Relaxed surfaces of Nb8O32Na23 (Cm)

Miller indices refer to the conventional cell with roughly a = 11.2 Å, b = 12.9 Å, c = 11.5 Å, beta = 110.1°. A slab's termination, or an adsorbate's site, needn't be the most stable one. Unless it was free, the lattice is the bulk crystal's, which may come from another functional.

A (010) slab with H added as an adsorbate (1 H, 46 Na, 16 Nb and 64 O atoms, net moment 1 μB), relaxed in r2SCAN with the first 39 atoms held:
127
Lattice="11.1833 0 0 -3.9206 10.8222 0 0 0 28.2579" pbc="T T F"
Na 4.804 10.503 6.196
Na 0.614 5.668 6.417
Na 8.214 8 6.57
Na 10.156 2.69 6.685
O 8.535 4.108 6.744
O -1.276 6.659 6.738
O 6.611 9.468 6.735
O 0.57 1.251 6.793
Nb 9.162 5.379 7.897
Nb -3.815 10.707 7.911
O 9.293 0.933 8.046
Na 1.723 2.686 8.085
Na 7.356 2.756 8.073
O -0.238 4.347 8.132
O 3.851 9.891 8.062
Na 3.666 5.558 8.235
O 1.567 6.539 8.157
Na -0.23 8.103 8.178
Na 5.535 8.146 8.232
O -2.2 9.724 8.227
Na 1.654 10.78 8.228
O 3.546 1.23 8.273
O 5.647 4.247 8.293
O 7.548 6.47 8.258
Nb 2.866 0.196 9.628
O 0.863 1.044 9.638
Na 4.494 2.822 9.619
O 2.331 4.253 9.616
Nb 6.385 5.275 9.641
Nb 0.932 5.558 9.633
O 6.879 1.181 9.691
Na -0.964 2.747 9.672
O 8.352 4.329 9.657
O -1.029 6.455 9.673
O 5.042 6.581 9.69
Na -2.885 8.068 9.741
O 0.278 9.71 9.664
O 6.374 9.806 9.66
Nb 4.41 10.819 9.775
O 1.555 6.6 11.039
O 3.745 9.618 11
O 9.431 1.076 11.051
O 3.484 1.27 11.056
O 5.726 4.181 11.063
O -0.234 4.354 11.099
O 7.578 6.444 11.148
O -2.246 9.779 11.149
Na 3.648 5.462 11.23
Na 1.635 10.809 11.243
Na 7.453 2.687 11.312
Na 1.736 2.849 11.32
Na 5.469 8.011 11.332
Na -0.142 8.18 11.265
Nb -1.924 5.428 11.395
Nb -3.878 10.772 11.377
O 0.686 1.22 12.598
O 8.536 4.196 12.63
O -1.2 6.654 12.628
Na 2.638 8.069 12.565
O 6.509 9.608 12.616
Na 4.633 2.743 12.747
Na 2.807 0.006 12.836
Na 8.415 0.034 12.907
Na 0.857 5.404 12.882
Na 6.45 5.404 12.881
Na -0.959 2.748 13.022
O 2.942 4.199 13.133
O 4.394 6.653 13.13
O 0.919 9.606 13.128
O 6.283 1.216 13.165
Na 8.221 8.071 13.181
Nb 3.665 5.434 14.364
Na -0.131 8.012 14.405
Nb 1.752 10.74 14.372
Na 1.85 2.695 14.451
Na 7.323 2.832 14.456
Na -1.954 5.459 14.526
Na 5.442 8.189 14.489
Na 7.223 10.801 14.539
O 3.792 1.104 14.632
O 1.983 6.448 14.609
O 3.357 9.755 14.574
O 9.064 1.257 14.732
O 0.129 4.176 14.7
O 5.356 4.36 14.665
O 7.142 6.605 14.733
O -1.842 9.634 14.784
Nb 2.81 0.061 15.917
Na 2.71 8.079 16.012
O 0.752 9.803 16.035
O 6.448 1.052 16.101
O 1.313 1.174 16.121
Na 4.626 2.755 16.082
O 2.75 4.341 16.109
O 7.915 4.251 16.144
Nb 0.789 5.28 16.114
Nb 6.516 5.556 16.131
O 4.559 6.462 16.086
O -0.56 6.582 16.052
O 5.857 9.702 16.118
Nb 8.447 0.191 16.183
Na 10.086 2.815 16.154
Na -0.031 8.176 17.437
O 9.145 1.232 17.516
O 0.049 4.261 17.47
Na -1.93 5.556 17.509
O 1.946 6.49 17.495
O 3.333 9.771 17.496
Na 7.265 10.75 17.543
O 3.858 1.023 17.55
O 5.335 4.357 17.628
O 7.159 6.523 17.621
Na 5.385 8.089 17.581
Na 7.318 2.706 17.686
Na 1.76 2.774 17.707
Nb 5.631 0.001 17.874
Nb 3.559 5.392 17.867
O -1.794 9.915 17.924
H -1.215 10.677 18.15
O 6.213 1.277 19.022
O 2.935 4.131 19.03
O 4.308 6.68 19.019
O 0.979 9.508 19.017
Na 4.518 2.657 19.061
Na 2.664 8.1 19.091
Na 6.176 5.636 19.343
Na -0.91 9.62 19.961

A (010) slab with H added as an adsorbate (1 H, 46 Na, 16 Nb and 64 O atoms, net moment 1 μB), relaxed in r2SCAN with the first 39 atoms held:
127
Lattice="11.1833 0 0 -3.9206 10.8222 0 0 0 28.2579" pbc="T T F"
Na 4.804 10.503 6.196
Na 0.614 5.668 6.417
Na 8.214 8 6.57
Na 10.156 2.69 6.685
O 8.535 4.108 6.744
O -1.276 6.659 6.738
O 6.611 9.468 6.735
O 0.57 1.251 6.793
Nb 9.162 5.379 7.897
Nb -3.815 10.707 7.911
O 9.293 0.933 8.046
Na 1.723 2.686 8.085
Na 7.356 2.756 8.073
O -0.238 4.347 8.132
O 3.851 9.891 8.062
Na 3.666 5.558 8.235
O 1.567 6.539 8.157
Na -0.23 8.103 8.178
Na 5.535 8.146 8.232
O -2.2 9.724 8.227
Na 1.654 10.78 8.228
O 3.546 1.23 8.273
O 5.647 4.247 8.293
O 7.548 6.47 8.258
Nb 2.866 0.196 9.628
O 0.863 1.044 9.638
Na 4.494 2.822 9.619
O 2.331 4.253 9.616
Nb 6.385 5.275 9.641
Nb 0.932 5.558 9.633
O 6.879 1.181 9.691
Na -0.964 2.747 9.672
O 8.352 4.329 9.657
O -1.029 6.455 9.673
O 5.042 6.581 9.69
Na -2.885 8.068 9.741
O 0.278 9.71 9.664
O 6.374 9.806 9.66
Nb 4.41 10.819 9.775
O 9.43 1.078 11.049
O 1.556 6.6 11.039
O 3.744 9.617 10.999
O 3.483 1.27 11.057
O 5.726 4.181 11.063
O -0.234 4.354 11.098
O 7.58 6.445 11.147
O -2.246 9.781 11.149
Na 3.647 5.463 11.23
Na 1.634 10.808 11.242
Na 7.456 2.688 11.311
Na 1.737 2.849 11.321
Na 5.47 8.012 11.33
Na -0.139 8.183 11.272
Nb -1.923 5.429 11.396
Nb -3.877 10.773 11.378
O 0.687 1.221 12.598
O 8.536 4.199 12.631
O -1.197 6.653 12.628
Na 2.637 8.07 12.572
O 6.507 9.61 12.614
Na 4.636 2.747 12.737
Na 2.804 0.014 12.853
Na 8.406 0.034 12.899
Na 0.86 5.405 12.882
Na 6.452 5.409 12.877
Na -0.958 2.748 13.015
O 2.946 4.192 13.136
O 4.394 6.652 13.13
O 0.921 9.604 13.13
O 6.276 1.221 13.162
Na 8.233 8.083 13.17
Na 7.319 2.85 14.449
Nb 3.672 5.427 14.364
Na -0.131 8.023 14.428
Nb 1.731 10.754 14.372
Na 1.861 2.673 14.463
Na -1.946 5.468 14.525
Na 5.444 8.198 14.482
Na 7.24 10.802 14.535
O 1.987 6.442 14.613
O 3.357 9.774 14.584
O 3.809 1.077 14.675
O 9.065 1.271 14.709
O 0.137 4.17 14.694
O 5.363 4.363 14.668
O 7.147 6.617 14.717
O -1.833 9.639 14.755
Nb 2.802 0.016 15.973
Na 2.715 8.079 16.008
Nb 8.439 0.201 16.146
O 6.442 1.055 16.098
Na 4.627 2.745 16.097
Na 10.064 2.837 16.141
O 2.764 4.336 16.106
O 7.923 4.272 16.149
Nb 0.799 5.272 16.108
Nb 6.528 5.581 16.128
O 4.566 6.468 16.085
O -0.554 6.573 16.062
O 5.865 9.722 16.106
O 0.774 9.783 16.054
O 1.317 1.154 16.153
H -2.452 8.786 17.173
Na 11.113 0.015 17.547
O 9.122 1.248 17.489
O 0.065 4.247 17.463
Na -1.912 5.551 17.537
O 1.957 6.484 17.496
Na 0.075 8.08 17.515
O 3.359 9.753 17.502
O 3.758 0.916 17.631
O 5.366 4.378 17.629
O 7.179 6.589 17.589
Na 5.343 8.127 17.581
O -1.969 9.514 17.586
Na 7.313 2.708 17.681
Na 1.788 2.78 17.686
Nb 3.578 5.401 17.866
Nb 1.736 10.774 17.86
O 6.198 1.269 18.987
O 2.959 4.126 19.015
O 4.317 6.687 19.02
O 0.99 9.495 19.007
Na 4.552 2.669 19.06
Na 2.642 8.066 19.185
Na 6.217 5.705 19.338
Na -0.954 10.386 19.302

A (010) slab (46 Na, 16 Nb and 64 O atoms, net moment 2 μB), relaxed in r2SCAN with the first 39 atoms held:
126
Lattice="11.1833 0 0 -3.9206 10.8222 0 0 0 28.2579" pbc="T T F"
Na 4.804 10.503 6.196
Na 0.614 5.668 6.417
Na 8.214 8 6.57
Na 10.156 2.69 6.685
O 8.535 4.108 6.744
O -1.276 6.659 6.738
O 6.611 9.468 6.735
O 0.57 1.251 6.793
Nb 9.162 5.379 7.897
Nb -3.815 10.707 7.911
O 9.293 0.933 8.046
Na 1.723 2.686 8.085
Na 7.356 2.756 8.073
O -0.238 4.347 8.132
O 3.851 9.891 8.062
Na 3.666 5.558 8.235
O 1.567 6.539 8.157
Na -0.23 8.103 8.178
Na 5.535 8.146 8.232
O -2.2 9.724 8.227
Na 1.654 10.78 8.228
O 3.546 1.23 8.273
O 5.647 4.247 8.293
O 7.548 6.47 8.258
Nb 2.866 0.196 9.628
O 0.863 1.044 9.638
Na 4.494 2.822 9.619
O 2.331 4.253 9.616
Nb 6.385 5.275 9.641
Nb 0.932 5.558 9.633
O 6.879 1.181 9.691
Na -0.964 2.747 9.672
O 8.352 4.329 9.657
O -1.029 6.455 9.673
O 5.042 6.581 9.69
Na -2.885 8.068 9.741
O 0.278 9.71 9.664
O 6.374 9.806 9.66
Nb 4.41 10.819 9.775
O 9.429 1.076 11.049
O 1.554 6.602 11.038
O 3.742 9.617 10.999
O 3.484 1.269 11.058
O 5.727 4.18 11.063
O -0.233 4.354 11.098
O 7.58 6.444 11.147
Na 3.646 5.466 11.229
O -2.243 9.781 11.151
Na 1.633 10.806 11.247
Na 7.457 2.687 11.309
Na 1.738 2.85 11.319
Na 5.465 8.011 11.331
Na -0.144 8.183 11.271
Nb -1.922 5.429 11.396
Nb -3.877 10.771 11.374
O 0.688 1.221 12.59
O 8.537 4.197 12.63
O -1.197 6.653 12.629
Na 2.632 8.072 12.583
O 6.506 9.607 12.61
Na 4.641 2.753 12.744
Na 2.805 0.026 12.859
Na 8.397 0.025 12.899
Na 0.86 5.406 12.882
Na 6.451 5.406 12.876
Na -0.95 2.753 13.015
O 2.946 4.198 13.128
O 4.395 6.654 13.13
O 0.914 9.609 13.148
O 6.28 1.222 13.167
Na 8.224 8.072 13.175
Na 7.331 2.851 14.439
Nb 3.67 5.429 14.363
Na -0.127 8.012 14.427
Nb 1.716 10.772 14.383
Na 1.867 2.69 14.451
Na -1.945 5.465 14.53
Na 5.449 8.184 14.487
Na 7.225 10.806 14.51
O 1.988 6.445 14.611
O 3.348 9.781 14.607
O 3.838 1.079 14.708
O 9.076 1.269 14.699
O 0.136 4.182 14.696
O 5.359 4.355 14.66
O 7.147 6.602 14.72
O -1.85 9.62 14.76
Nb 2.739 0.002 15.981
Na 2.706 8.069 16.017
Nb 8.458 0.197 16.131
O 6.455 1.044 16.119
O 1.286 1.184 16.066
Na 4.628 2.748 16.086
Na 10.091 2.82 16.139
O 2.762 4.33 16.101
O 7.922 4.253 16.143
Nb 0.794 5.277 16.118
Nb 6.525 5.559 16.126
O 4.564 6.455 16.086
O -0.551 6.582 16.069
O 5.869 9.711 16.094
O 0.781 9.81 16.098
O 9.139 1.231 17.484
O 0.057 4.247 17.466
Na -1.924 5.553 17.525
O 1.957 6.47 17.499
Na -0.069 8.15 17.523
O 3.392 9.725 17.531
Na 7.247 10.778 17.529
O 5.354 4.348 17.627
O 7.161 6.541 17.602
Na 5.362 8.104 17.582
O 3.702 0.939 17.712
Na 7.314 2.685 17.673
Na 1.766 2.757 17.686
O -1.74 9.899 17.697
Nb 1.777 10.706 17.845
Nb 3.572 5.379 17.861
O 6.159 1.251 18.964
O 2.944 4.11 19.015
O 4.316 6.66 19.02
O 1.015 9.467 19.02
Na 4.564 2.693 19.076
Na 2.618 7.999 19.188
Na 6.206 5.669 19.342
Na -0.786 10.513 19.563
